Relaxed point defects in SnMg4Ge11Se24 (P312)

Each is one defect in a periodic cell, named by the atoms that it adds and removes. Nearby atoms may have rearranged, and its site needn't be the most stable one. Unless it was free, the lattice is the bulk crystal's, which may come from another functional.

One Ge vacancy (Ge32Mg12Se72Sn3, charge -1, atomic moments summing to 0.6 μB), relaxed in r2SCAN+rVV10:
119
Lattice="9.7212 5.6125 0 0 11.2251 0 0 0 26.551" pbc="T T T"
Mg 0.012 3.729 0.066
Sn 3.247 5.604 0.088
Mg 3.249 9.348 0.062
Sn 0.003 11.215 0.076
Sn 6.487 11.218 0.054
Mg 6.495 14.958 0.062
Ge 6.497 7.482 1.241
Ge 3.236 13.088 1.255
Ge 9.718 13.108 1.254
Se 5.356 5.509 1.835
Se 8.77 7.44 1.835
Se 2.274 7.451 1.842
Se 5.349 9.45 1.817
Se 2.097 11.112 1.836
Se 8.582 11.122 1.814
Se 5.519 13.05 1.817
Se 8.576 15.075 1.844
Se 2.099 3.834 1.852
Se 4.167 11.143 4.942
Se 4.52 3.701 5.01
Se 0.945 5.556 5.013
Se 4.277 7.688 5.019
Se 7.755 9.27 4.964
Se 7.517 13.253 4.953
Se 0.959 1.896 5.17
Se 7.625 5.491 5.214
Se 1.098 9.446 5.229
Ge 6.463 11.199 5.441
Ge 3.243 5.628 5.502
Mg 3.228 1.889 6.645
Ge 0.021 3.639 6.664
Ge 9.715 5.615 6.682
Mg 6.498 7.47 6.675
Ge 3.121 9.419 6.673
Mg 9.701 13.105 6.702
Ge 6.581 14.998 6.681
Ge 3.25 5.642 7.91
Ge 6.467 11.207 7.852
Se 8.779 7.478 8.134
Se 2.11 11.165 8.127
Se 8.556 15.046 8.19
Se 5.218 9.275 8.337
Se 8.779 11.055 8.332
Se 5.394 13.244 8.337
Se 2.005 3.698 8.397
Se 5.568 5.48 8.389
Se 2.15 7.664 8.402
Se 0.945 1.793 11.484
Se 4.308 3.919 11.513
Se 1.267 5.547 11.513
Se 7.753 5.537 11.484
Se 4.193 7.403 11.511
Se 1.069 9.541 11.485
Se 7.548 9.525 11.498
Se 4.502 11.152 11.491
Se 7.431 13.023 11.481
Ge 0.009 7.492 12
Ge 6.495 7.47 12.012
Ge 3.241 13.09 12.006
Ge 0 0.01 13.171
Mg 0.019 3.733 13.194
Ge 3.246 5.614 13.196
Mg 3.255 9.354 13.194
Ge 6.484 11.232 13.177
Mg 6.505 14.966 13.189
Ge 0.01 7.489 14.372
Ge 6.495 7.487 14.382
Ge 3.25 13.1 14.378
Se 2.17 3.902 14.913
Se 5.256 5.539 14.898
Se 2.316 7.359 14.899
Se 8.801 7.359 14.899
Se 5.416 9.518 14.901
Se 2.011 11.156 14.892
Se 8.492 11.153 14.887
Se 5.561 12.969 14.888
Se 8.656 15.129 14.903
Se 7.407 5.537 18.149
Se 1.058 2.056 18.152
Se 4.495 3.666 18.154
Se 0.927 5.535 18.152
Se 4.296 7.666 18.154
Se 1.254 9.279 18.153
Se 7.734 9.279 18.152
Se 4.168 11.149 18.152
Se 7.535 13.28 18.154
Ge 3.233 5.609 18.66
Ge 9.713 5.611 18.653
Ge 6.474 11.222 18.663
Ge 6.468 3.746 19.851
Mg 0.001 7.48 19.851
Mg 6.482 7.482 19.851
Ge 3.226 9.356 19.851
Ge 9.706 9.354 19.851
Mg 3.243 13.094 19.853
Ge 3.236 5.62 21.036
Ge 9.713 5.621 21.029
Ge 6.477 11.23 21.039
Se 1.997 3.668 21.546
Se 5.548 5.491 21.549
Se 5.237 9.279 21.548
Se 2.304 11.102 21.545
Se 8.79 11.103 21.549
Se 8.479 14.893 21.545
Se 2.149 7.652 21.553
Se 8.629 7.653 21.553
Se 5.392 13.264 21.554
Se 0.964 1.866 24.833
Se 1.18 5.524 24.848
Se 7.656 5.522 24.831
Se 4.203 7.477 24.838
Se 1.129 9.455 24.844
Se 7.614 9.454 24.837
Se 4.409 11.14 24.83
Se 7.45 13.095 24.825
Se 4.367 3.846 24.856
Ge 0.001 7.474 25.434
Ge 6.483 7.47 25.422
Ge 3.236 13.086 25.435

One Ge vacancy (Ge32Mg12Se72Sn3, charge -3, atomic moments summing to 0.6 μB), relaxed in r2SCAN+rVV10:
119
Lattice="9.7212 5.6125 0 0 11.2251 0 0 0 26.551" pbc="T T T"
Sn 0.002 0.001 0
Mg 0.006 3.742 0.001
Sn 3.242 5.614 -0.002
Mg 3.249 9.352 -0.001
Sn 6.482 11.225 0
Mg 6.487 14.966 -0.001
Ge 3.237 1.878 1.189
Ge 6.481 7.492 1.185
Ge 9.719 13.108 1.182
Se 2.099 3.849 1.782
Se 5.34 5.515 1.77
Se 8.757 7.45 1.774
Se 2.276 7.453 1.77
Se 5.341 9.461 1.782
Se 2.1 11.125 1.77
Se 8.58 11.131 1.768
Se 5.516 13.063 1.773
Se 8.58 15.076 1.781
Se 1.082 2.031 4.999
Se 4.481 3.68 5.016
Se 0.939 5.575 4.991
Se 7.415 5.574 5.008
Se 4.31 7.668 5.02
Se 1.228 9.281 5.018
Se 7.72 9.291 4.996
Se 4.172 11.175 5.014
Se 7.547 13.276 5.014
Ge 3.233 5.624 5.532
Ge 9.712 5.617 5.541
Ge 6.475 11.231 5.533
Mg 3.238 1.883 6.735
Ge 6.475 3.763 6.744
Mg 0.003 7.486 6.731
Mg 6.486 7.496 6.725
Ge 3.223 9.366 6.745
Ge 9.714 9.369 6.721
Ge 3.242 5.635 7.911
Ge 9.713 5.627 7.919
Ge 6.478 11.249 7.906
Se 1.992 3.697 8.426
Se 5.55 5.522 8.422
Se 2.155 7.665 8.424
Se 8.626 7.662 8.405
Se 5.248 9.294 8.415
Se 2.306 11.121 8.423
Se 8.785 11.132 8.413
Se 5.384 13.276 8.418
Se 8.483 14.898 8.427
Se 1.091 1.92 11.321
Se 7.8 5.607 11.531
Se 0.976 9.519 11.501
Se 4.441 3.954 11.642
Se 1.24 5.487 11.594
Se 4.124 7.46 11.597
Se 7.523 9.512 11.591
Se 4.497 11.169 11.596
Se 7.451 13.007 11.605
Ge 3.274 1.911 12.083
Ge 0.043 7.491 12.075
Ge 6.454 7.452 12.095
Mg 0.018 3.515 13.245
Ge 3.254 5.632 13.233
Mg 3.061 9.459 13.276
Ge 6.477 11.198 13.317
Mg 6.681 15.059 13.306
Ge 6.498 7.521 14.475
Ge 9.701 13.047 14.46
Ge 3.256 13.058 14.469
Se 2.18 3.883 14.939
Se 8.527 11.011 14.905
Se 5.594 13.023 14.94
Se 5.246 5.564 14.963
Se 8.769 7.247 15.008
Se 2.293 7.353 14.955
Se 5.33 9.538 14.962
Se 2.014 11.22 15.078
Se 8.614 14.945 15.219
Se 1.056 2.045 18.122
Se 4.466 3.655 18.135
Se 0.917 5.535 18.132
Se 7.4 5.537 18.14
Se 4.289 7.647 18.131
Se 1.237 9.276 18.128
Se 7.713 9.265 18.125
Se 4.165 11.135 18.127
Se 7.513 13.266 18.121
Ge 3.22 5.598 18.643
Ge 9.703 5.609 18.63
Ge 6.466 11.21 18.639
Ge 6.462 3.736 19.826
Mg 6.473 7.471 19.822
Ge 9.697 9.341 19.803
Ge 3.221 9.356 19.807
Mg 3.241 13.089 19.819
Mg 9.71 13.092 19.816
Ge 3.231 5.613 21.016
Ge 9.708 5.61 21.008
Ge 6.467 11.224 21.018
Se 2.004 3.657 21.533
Se 2.132 7.637 21.536
Se 8.606 7.628 21.538
Se 5.247 9.262 21.528
Se 2.295 11.124 21.531
Se 8.777 11.107 21.531
Se 5.535 5.5 21.554
Se 5.364 13.235 21.56
Se 8.509 14.875 21.553
Se 0.959 1.879 24.773
Se 4.367 3.848 24.783
Se 1.166 5.529 24.774
Se 7.648 5.528 24.774
Se 4.2 7.49 24.77
Se 1.13 9.463 24.782
Se 7.61 9.46 24.78
Se 4.405 11.139 24.776
Se 7.44 13.103 24.77
Ge 6.477 7.478 25.363
Ge 3.234 13.091 25.368
Ge 9.717 13.096 25.361

One Se vacancy (Ge33Mg12Se71Sn3, charge +2), relaxed in r2SCAN+rVV10:
119
Lattice="9.7212 5.6125 0 0 11.2251 0 0 0 26.551" pbc="T T T"
Mg 0.002 3.755 -0.001
Sn 9.718 5.623 0.007
Mg 3.266 9.353 0.001
Sn 6.487 11.231 0.005
Mg 6.49 14.97 -0.001
Ge 3.251 1.891 1.184
Ge 0.003 7.5 1.179
Ge 6.471 7.497 1.194
Se 2.1 3.855 1.764
Se 5.332 5.512 1.761
Se 2.281 7.445 1.761
Se 8.747 7.462 1.783
Se 5.344 9.471 1.794
Se 2.116 11.139 1.767
Se 8.581 11.141 1.77
Se 5.524 13.066 1.778
Se 8.588 15.079 1.788
Se 1.153 1.905 4.854
Se 0.918 5.498 4.948
Se 1.352 9.325 4.899
Se 4.478 3.614 5.003
Se 7.371 5.512 4.974
Se 4.275 7.652 4.957
Se 7.747 9.312 5.095
Se 4.377 11.087 5.146
Se 7.513 13.248 5.121
Ge 3.243 5.586 5.441
Ge 9.673 16.763 5.464
Ge 6.613 11.222 5.966
Ge 0.179 3.498 6.386
Mg 0.106 7.634 6.482
Mg 6.444 7.463 6.682
Ge 3.261 9.377 6.718
Mg 3.25 13.033 6.709
Ge 6.437 3.721 6.754
Ge 3.178 5.616 7.833
Ge 9.711 16.83 7.847
Se 1.848 3.704 8.304
Se 8.65 7.691 8.271
Se 5.492 5.499 8.378
Se 1.992 7.581 8.359
Se 5.15 9.218 8.402
Se 2.289 11.095 8.387
Se 5.296 13.274 8.417
Se 8.484 14.86 8.38
Ge 6.576 11.202 8.459
Se 0.933 1.798 11.55
Se 7.518 9.551 11.528
Se 4.287 3.932 11.556
Se 1.26 5.543 11.564
Se 7.742 5.552 11.55
Se 4.171 7.4 11.56
Se 1.059 9.544 11.567
Se 4.499 11.168 11.583
Se 7.428 13.024 11.564
Ge 6.478 7.489 12.033
Ge 3.229 1.883 12.067
Ge 0.01 7.486 12.083
Ge 0.001 0.001 13.265
Mg 0.031 3.755 13.26
Mg 6.493 3.755 13.256
Ge 3.233 5.618 13.269
Mg 3.239 9.352 13.271
Ge 6.466 11.265 13.28
Ge 3.238 1.885 14.446
Ge 6.499 7.517 14.438
Ge 0.004 7.494 14.454
Se 5.265 5.572 14.948
Se 8.802 7.373 14.947
Se 2.178 3.921 14.977
Se 2.315 7.359 14.967
Se 5.404 9.537 14.957
Se 2.001 11.165 14.958
Se 8.484 11.152 14.953
Se 5.547 12.992 14.959
Se 8.642 15.142 14.966
Se 1.053 2.049 18.164
Se 4.498 3.664 18.166
Se 0.932 5.529 18.158
Se 7.406 5.531 18.165
Se 4.298 7.667 18.175
Se 1.259 9.277 18.166
Se 7.739 9.277 18.167
Se 4.172 11.139 18.163
Se 7.536 13.28 18.169
Ge 3.234 5.608 18.669
Ge 6.476 11.22 18.666
Ge 9.712 16.83 18.661
Ge 6.459 3.744 19.868
Mg 0.007 7.481 19.861
Mg 6.483 7.48 19.869
Ge 3.226 9.349 19.869
Ge 9.705 9.346 19.861
Mg 3.244 13.091 19.859
Ge 3.233 5.62 21.054
Ge 9.714 5.615 21.051
Ge 6.481 11.232 21.056
Se 1.995 3.666 21.553
Se 5.546 5.49 21.56
Se 2.149 7.656 21.561
Se 8.632 7.652 21.557
Se 5.237 9.286 21.564
Se 2.306 11.097 21.553
Se 8.796 11.098 21.551
Se 5.391 13.266 21.555
Se 8.473 14.893 21.559
Se 0.956 1.884 24.782
Se 4.368 3.848 24.775
Se 1.169 5.537 24.769
Se 7.655 5.536 24.785
Se 4.206 7.492 24.768
Se 1.135 9.479 24.792
Se 7.608 9.472 24.79
Se 4.42 11.145 24.781
Se 7.444 13.111 24.775
Ge 3.236 1.867 25.353
Ge 0.001 7.493 25.353
Ge 6.479 7.487 25.372
Sn 3.244 5.616 26.53

One Se vacancy (Ge33Mg12Se71Sn3, charge -2), relaxed in r2SCAN+rVV10:
119
Lattice="9.7212 5.6125 0 0 11.2251 0 0 0 26.551" pbc="T T T"
Mg 0.007 3.744 0.005
Sn 3.241 5.613 -0.001
Mg 3.246 9.348 -0.002
Sn 6.48 11.226 -0.001
Ge 3.234 1.88 1.188
Ge 6.481 7.492 1.184
Ge 9.717 13.107 1.183
Se 2.102 3.85 1.786
Se 5.342 5.516 1.769
Se 2.272 7.449 1.771
Se 8.757 7.449 1.77
Se 5.338 9.46 1.776
Se 2.098 11.123 1.763
Se 8.577 11.129 1.768
Se 5.514 13.064 1.769
Se 8.577 15.075 1.776
Se 1.067 2.042 4.971
Se 4.486 3.669 4.996
Se 7.415 5.545 4.994
Se 0.939 5.574 4.979
Se 4.319 7.648 4.993
Se 1.244 9.274 4.991
Se 7.706 9.286 4.976
Se 4.161 11.168 4.985
Se 7.54 13.275 5.007
Ge 0.003 0.001 5.503
Ge 3.229 5.612 5.508
Ge 6.463 11.223 5.51
Mg 3.223 1.877 6.691
Ge 6.472 3.749 6.711
Mg 0.009 7.472 6.707
Mg 6.491 7.489 6.697
Ge 3.237 9.358 6.692
Ge 9.694 9.358 6.716
Ge 3.24 5.613 7.886
Ge 9.714 5.625 7.875
Ge 6.47 11.239 7.887
Se 2.004 3.67 8.402
Se 5.556 5.498 8.389
Se 8.608 7.634 8.407
Se 2.167 7.66 8.388
Se 5.246 9.281 8.388
Se 2.308 11.112 8.379
Se 8.766 11.134 8.42
Se 5.374 13.274 8.38
Se 8.494 14.886 8.384
Se 1.004 1.851 11.425
Se 7.635 5.589 11.539
Se 1.348 5.688 11.469
Se 4.321 3.938 11.552
Se 1.1 9.543 11.565
Se 4.508 11.148 11.575
Se 7.42 13.018 11.569
Se 4.31 7.469 11.737
Se 7.524 9.5 11.665
Ge 3.265 13.105 12.052
Ge 9.703 13.135 12.088
Ge 6.579 7.469 12.521
Mg 0.149 3.898 12.972
Ge 0.022 11.178 13.132
Mg 6.496 3.77 13.253
Ge 3.32 5.687 13.264
Ge 6.456 11.166 13.343
Mg 3.246 9.382 13.359
Ge 3.232 13.086 14.425
Ge 9.705 13.096 14.457
Se 2.045 3.852 14.893
Se 5.207 5.543 14.949
Se 8.542 11.059 14.904
Se 5.548 13.018 14.944
Se 2.282 7.353 14.986
Ge 6.775 7.457 14.969
Se 5.387 9.512 14.986
Se 2.035 11.185 15.033
Se 8.602 15.097 15.003
Se 1.026 2.028 18.119
Se 4.474 3.635 18.137
Se 0.926 5.523 18.145
Se 4.297 7.639 18.149
Se 1.229 9.255 18.148
Se 7.715 9.259 18.141
Se 4.154 11.131 18.139
Se 7.547 13.239 18.14
Se 7.392 5.522 18.153
Ge 3.233 5.586 18.646
Ge 6.457 11.205 18.642
Ge 9.699 16.81 18.654
Mg 6.468 7.466 19.847
Ge 3.216 9.342 19.841
Ge 9.699 9.337 19.821
Mg 3.224 13.077 19.823
Mg 9.718 13.073 19.844
Ge 6.465 14.94 19.826
Ge 3.232 5.601 21.019
Ge 9.698 5.601 21.031
Ge 6.469 11.211 21.021
Se 1.997 3.646 21.534
Se 5.54 5.475 21.545
Se 8.608 7.629 21.549
Se 2.285 11.113 21.55
Se 8.778 11.094 21.542
Se 5.372 13.239 21.535
Se 2.136 7.621 21.555
Se 5.248 9.262 21.559
Se 8.49 14.864 21.552
Se 0.954 1.881 24.775
Se 4.364 3.845 24.781
Se 1.161 5.528 24.776
Se 7.647 5.527 24.774
Se 4.201 7.488 24.769
Se 1.128 9.46 24.782
Se 7.609 9.462 24.786
Se 4.402 11.141 24.777
Se 7.436 13.103 24.772
Ge 3.23 1.867 25.368
Ge 6.476 7.478 25.365
Ge 9.712 13.093 25.364
Sn 0.001 11.225 26.548
Mg 6.483 14.967 26.548

One Se vacancy (Ge33Mg12Se71Sn3, charge +1, atomic moments summing to 0.7 μB), relaxed in r2SCAN+rVV10:
119
Lattice="9.7212 5.6125 0 0 11.2251 0 0 0 26.551" pbc="T T T"
Sn 0.004 0.01 0.002
Mg 3.26 9.356 -0.002
Sn 6.485 11.233 0
Mg 6.489 14.969 0
Ge 3.254 1.894 1.175
Ge 6.475 7.497 1.188
Ge 9.72 13.111 1.175
Se 2.104 3.858 1.765
Se 5.335 5.517 1.763
Se 2.277 7.447 1.759
Se 8.752 7.458 1.776
Se 5.345 9.47 1.787
Se 2.117 11.142 1.764
Se 8.579 11.138 1.769
Se 5.526 13.066 1.777
Se 8.587 15.08 1.788
Se 1.147 1.908 4.859
Se 0.911 5.501 4.947
Se 1.349 9.323 4.899
Se 4.47 3.618 4.998
Se 7.373 5.516 4.984
Se 4.275 7.644 4.964
Se 7.743 9.317 5.114
Se 4.373 11.088 5.144
Se 7.515 13.246 5.123
Ge 3.234 5.583 5.455
Ge 9.675 16.762 5.47
Ge 6.6 11.229 5.997
Ge 0.175 3.502 6.394
Mg 0.105 7.632 6.484
Ge 6.429 3.713 6.749
Mg 6.443 7.463 6.692
Ge 3.27 9.378 6.714
Mg 3.249 13.035 6.705
Ge 3.176 5.609 7.839
Ge 9.71 16.828 7.851
Se 1.841 3.699 8.316
Se 8.649 7.686 8.281
Se 5.489 5.496 8.382
Se 2.001 7.583 8.358
Se 5.159 9.225 8.395
Se 2.288 11.094 8.383
Se 5.288 13.275 8.399
Se 8.483 14.856 8.373
Ge 6.605 11.212 8.478
Se 0.936 1.801 11.548
Se 7.744 5.551 11.549
Se 7.538 9.547 11.544
Se 4.286 3.93 11.557
Se 1.257 5.541 11.561
Se 4.177 7.403 11.555
Se 1.059 9.545 11.569
Se 4.504 11.165 11.578
Se 7.429 13.023 11.568
Ge 3.232 1.877 12.073
Ge 0.011 7.486 12.079
Ge 6.483 7.489 12.05
Mg 0.026 3.751 13.266
Mg 6.489 3.759 13.257
Ge 3.237 5.621 13.265
Ge 9.717 5.622 13.266
Mg 3.246 9.352 13.268
Ge 6.471 11.248 13.282
Ge 3.241 1.881 14.446
Ge 0.005 7.5 14.448
Ge 6.492 7.505 14.435
Se 8.798 7.369 14.95
Se 2.177 3.917 14.972
Se 5.253 5.561 14.952
Se 2.314 7.361 14.96
Se 5.405 9.53 14.962
Se 2.002 11.161 14.956
Se 8.486 11.161 14.952
Se 5.552 12.988 14.956
Se 8.642 15.144 14.964
Se 1.056 2.053 18.165
Se 4.497 3.665 18.166
Se 0.928 5.533 18.162
Se 7.405 5.535 18.163
Se 4.297 7.667 18.168
Se 1.256 9.278 18.167
Se 7.736 9.277 18.166
Se 4.167 11.146 18.162
Se 7.536 13.279 18.167
Ge 3.233 5.609 18.669
Ge 9.712 5.608 18.665
Ge 6.473 11.221 18.668
Ge 6.467 3.745 19.863
Mg 0.003 7.48 19.861
Mg 6.482 7.481 19.863
Ge 3.228 9.353 19.863
Ge 9.707 9.351 19.86
Mg 3.244 13.092 19.859
Ge 3.233 5.619 21.046
Ge 9.714 5.618 21.044
Ge 6.478 11.231 21.045
Se 2.306 11.1 21.549
Se 8.793 11.101 21.55
Se 1.996 3.664 21.55
Se 5.547 5.491 21.552
Se 2.149 7.655 21.557
Se 8.631 7.653 21.556
Se 5.238 9.28 21.554
Se 5.392 13.266 21.554
Se 8.477 14.891 21.552
Se 0.958 1.884 24.779
Se 4.369 3.854 24.778
Se 1.17 5.538 24.771
Se 7.655 5.535 24.788
Se 4.205 7.495 24.769
Se 1.133 9.476 24.792
Se 7.609 9.471 24.789
Se 4.416 11.145 24.778
Se 7.442 13.108 24.774
Ge 3.238 1.87 25.355
Ge 6.479 7.487 25.369
Ge 9.719 13.104 25.356
Mg 0.005 3.753 26.547
Sn 3.247 5.619 26.531

One Se vacancy (Ge33Mg12Se71Sn3, charge -1, atomic moments summing to 0.7 μB), relaxed in r2SCAN+rVV10:
119
Lattice="9.7212 5.6125 0 0 11.2251 0 0 0 26.551" pbc="T T T"
Mg 0.004 3.742 -0.001
Ge 3.233 1.88 1.183
Ge 6.479 7.49 1.18
Ge 9.716 13.107 1.179
Se 2.099 3.852 1.778
Se 5.336 5.515 1.764
Se 2.272 7.447 1.765
Se 8.756 7.446 1.768
Se 5.34 9.461 1.775
Se 2.096 11.126 1.764
Se 8.576 11.13 1.765
Se 5.512 13.06 1.767
Se 8.578 15.076 1.776
Se 1.061 2.053 4.991
Se 4.491 3.674 4.999
Se 7.414 5.545 4.997
Se 0.93 5.558 4.998
Se 4.307 7.663 4.997
Se 1.252 9.28 5.002
Se 7.726 9.288 4.996
Se 4.17 11.162 4.991
Se 7.541 13.282 5.013
Ge 3.231 5.616 5.508
Ge 9.719 5.615 5.506
Ge 6.471 11.227 5.515
Mg 3.239 1.877 6.689
Ge 6.469 3.754 6.706
Mg 0.008 7.484 6.711
Mg 6.486 7.488 6.696
Ge 3.239 9.364 6.695
Ge 9.703 9.358 6.708
Ge 3.246 5.616 7.884
Ge 9.715 5.63 7.879
Ge 6.474 11.236 7.89
Se 2.001 3.669 8.388
Se 5.559 5.5 8.391
Se 2.172 7.659 8.39
Se 8.621 7.655 8.396
Se 5.242 9.281 8.389
Se 2.31 11.117 8.377
Se 8.782 11.116 8.405
Se 5.387 13.275 8.383
Se 8.484 14.899 8.393
Se 0.975 1.834 11.464
Se 4.315 3.936 11.546
Se 1.36 5.657 11.483
Se 1.13 9.495 11.522
Se 7.678 5.585 11.59
Se 4.499 11.152 11.574
Se 7.418 13.023 11.568
Se 4.356 7.438 11.735
Se 7.531 9.508 11.691
Ge 3.257 1.882 12.051
Ge 9.706 13.104 12.077
Ge 6.604 7.478 12.573
Mg 0.143 3.905 13.017
Ge 0.087 11.115 13.068
Mg 6.482 3.768 13.265
Ge 3.325 5.682 13.275
Mg 3.276 9.365 13.34
Ge 6.452 11.186 13.337
Ge 3.227 1.868 14.423
Ge 9.715 13.102 14.447
Se 2.055 3.856 14.912
Se 8.529 11.093 14.926
Se 5.205 5.549 14.96
Se 2.291 7.364 14.972
Ge 6.76 7.477 15.022
Se 5.377 9.535 14.984
Se 1.975 11.192 14.979
Se 5.54 13.017 14.957
Se 8.629 15.132 14.954
Se 1.017 2.029 18.124
Se 4.474 3.638 18.145
Se 0.918 5.517 18.147
Se 7.385 5.511 18.149
Se 1.234 9.257 18.147
Se 7.714 9.262 18.145
Se 4.144 11.131 18.147
Se 7.527 13.254 18.14
Se 4.286 7.644 18.15
Ge 3.224 5.586 18.646
Ge 6.452 11.206 18.639
Ge 9.691 16.808 18.651
Mg 6.467 7.461 19.842
Ge 3.212 9.34 19.837
Ge 9.692 9.336 19.827
Mg 3.22 13.078 19.828
Mg 9.708 13.072 19.839
Ge 6.456 14.941 19.836
Ge 3.223 5.602 21.02
Ge 6.466 11.21 21.015
Ge 9.696 16.82 21.026
Se 1.985 3.647 21.528
Se 5.533 5.471 21.536
Se 2.132 7.63 21.543
Se 8.614 7.629 21.539
Se 5.231 9.261 21.538
Se 2.288 11.095 21.535
Se 8.775 11.088 21.536
Se 5.373 13.238 21.533
Se 8.473 14.863 21.544
Se 0.954 1.877 24.771
Se 4.361 3.847 24.782
Se 1.164 5.529 24.774
Se 7.648 5.526 24.773
Se 4.198 7.487 24.768
Se 1.126 9.463 24.78
Se 7.605 9.461 24.782
Se 4.405 11.139 24.774
Se 7.435 13.1 24.769
Ge 3.23 1.864 25.364
Ge 6.475 7.477 25.361
Ge 9.712 13.094 25.36
Sn 0.001 0 26.547
Sn 3.24 5.614 26.546
Mg 3.245 9.351 26.547
Sn 6.48 11.225 26.548
Mg 6.483 14.964 26.547

One interstitial Mg atom (Ge33Mg13Se72Sn3, charge +2), relaxed in r2SCAN+rVV10:
121
Lattice="9.7212 5.6125 0 0 11.2251 0 0 0 26.551" pbc="T T T"
Ge 3.216 1.896 1.167
Ge 6.464 7.504 1.162
Ge 9.695 13.116 1.165
Se 2.252 7.451 1.748
Se 2.072 11.146 1.744
Se 2.082 3.865 1.772
Se 5.318 5.533 1.753
Se 8.738 7.454 1.758
Se 5.328 9.473 1.763
Se 8.552 11.142 1.752
Se 5.494 13.07 1.756
Se 8.563 15.086 1.766
Se 7.413 5.562 4.937
Se 4.316 7.687 4.911
Se 1.201 9.327 4.908
Se 4.162 11.242 4.903
Se 7.498 13.325 4.943
Se 1.049 2.112 4.96
Se 4.496 3.742 4.951
Se 0.916 5.591 4.964
Se 7.734 9.323 4.959
Ge 3.217 5.663 5.477
Ge 9.705 5.675 5.466
Ge 6.468 11.26 5.457
Ge 3.227 9.425 6.419
Mg 3.262 1.981 6.611
Ge 6.463 3.796 6.646
Mg 6.51 7.48 6.61
Ge 9.702 9.415 6.643
Mg 9.658 13.149 6.609
Ge 9.657 5.655 7.848
Ge 6.481 11.328 7.838
Ge 3.264 5.639 7.86
Se 2.132 7.683 8.29
Se 5.251 9.325 8.253
Se 2.289 11.159 8.266
Se 1.993 3.71 8.362
Se 5.566 5.542 8.374
Se 8.617 7.705 8.366
Se 8.787 11.16 8.354
Se 5.368 13.329 8.369
Se 8.465 14.916 8.368
Mg 3.25 9.379 10.047
Se 0.876 1.787 11.645
Se 7.75 5.536 11.642
Se 4.208 7.438 11.589
Se 1.049 9.475 11.63
Se 7.539 9.577 11.64
Se 4.44 11.188 11.59
Se 4.254 3.946 11.688
Se 1.282 5.491 11.681
Se 7.407 12.98 11.671
Ge 3.173 1.885 12.125
Ge 6.505 7.507 12.097
Ge 9.719 13.028 12.155
Mg 6.477 14.951 13.338
Ge 9.657 5.709 13.442
Mg 3.234 9.318 13.419
Mg 9.701 9.344 13.367
Ge 3.112 5.461 13.524
Ge 6.591 11.193 13.466
Ge 0.012 7.499 14.526
Ge 6.439 7.482 14.473
Ge 3.231 13.042 14.497
Se 5.229 5.524 15.026
Se 1.966 11.13 15.043
Se 5.534 12.946 15.034
Se 8.628 15.132 15.043
Se 2.119 3.813 15.134
Se 2.309 7.33 15.08
Se 8.727 7.396 15.083
Se 5.402 9.516 15.052
Se 8.531 11.153 15.106
Se 1.079 2.064 18.185
Se 4.519 3.678 18.176
Se 0.947 5.553 18.186
Se 7.425 5.55 18.178
Se 4.324 7.678 18.179
Se 1.274 9.286 18.18
Se 7.756 9.288 18.187
Se 4.185 11.163 18.175
Se 7.559 13.291 18.17
Ge 0.012 0.007 18.681
Ge 3.256 5.621 18.682
Ge 6.492 11.236 18.681
Ge 0.009 3.758 19.889
Ge 6.493 3.757 19.879
Mg 0.022 7.495 19.883
Mg 6.506 7.495 19.884
Ge 3.25 9.37 19.879
Mg 3.266 13.106 19.879
Ge 0.02 0.021 21.056
Ge 3.26 5.633 21.058
Ge 6.496 11.251 21.057
Se 2.018 3.682 21.558
Se 5.573 5.501 21.558
Se 2.177 7.67 21.56
Se 8.657 7.668 21.563
Se 5.255 9.3 21.557
Se 2.334 11.115 21.557
Se 8.809 11.118 21.561
Se 5.412 13.287 21.562
Se 8.497 14.908 21.556
Se 0.935 1.885 24.762
Se 4.348 3.857 24.774
Se 1.149 5.541 24.772
Se 7.628 5.536 24.765
Se 4.174 7.499 24.759
Se 1.109 9.473 24.772
Se 7.587 9.471 24.774
Se 4.389 11.15 24.765
Se 7.415 13.113 24.764
Ge 3.212 1.875 25.35
Ge 6.453 7.487 25.345
Ge 9.693 13.106 25.348
Mg 6.463 3.753 26.537
Sn 3.226 5.62 26.527
Sn 9.7 5.624 26.524
Mg 3.227 9.364 26.533
Mg 9.705 9.363 26.538
Sn 6.461 11.238 26.526
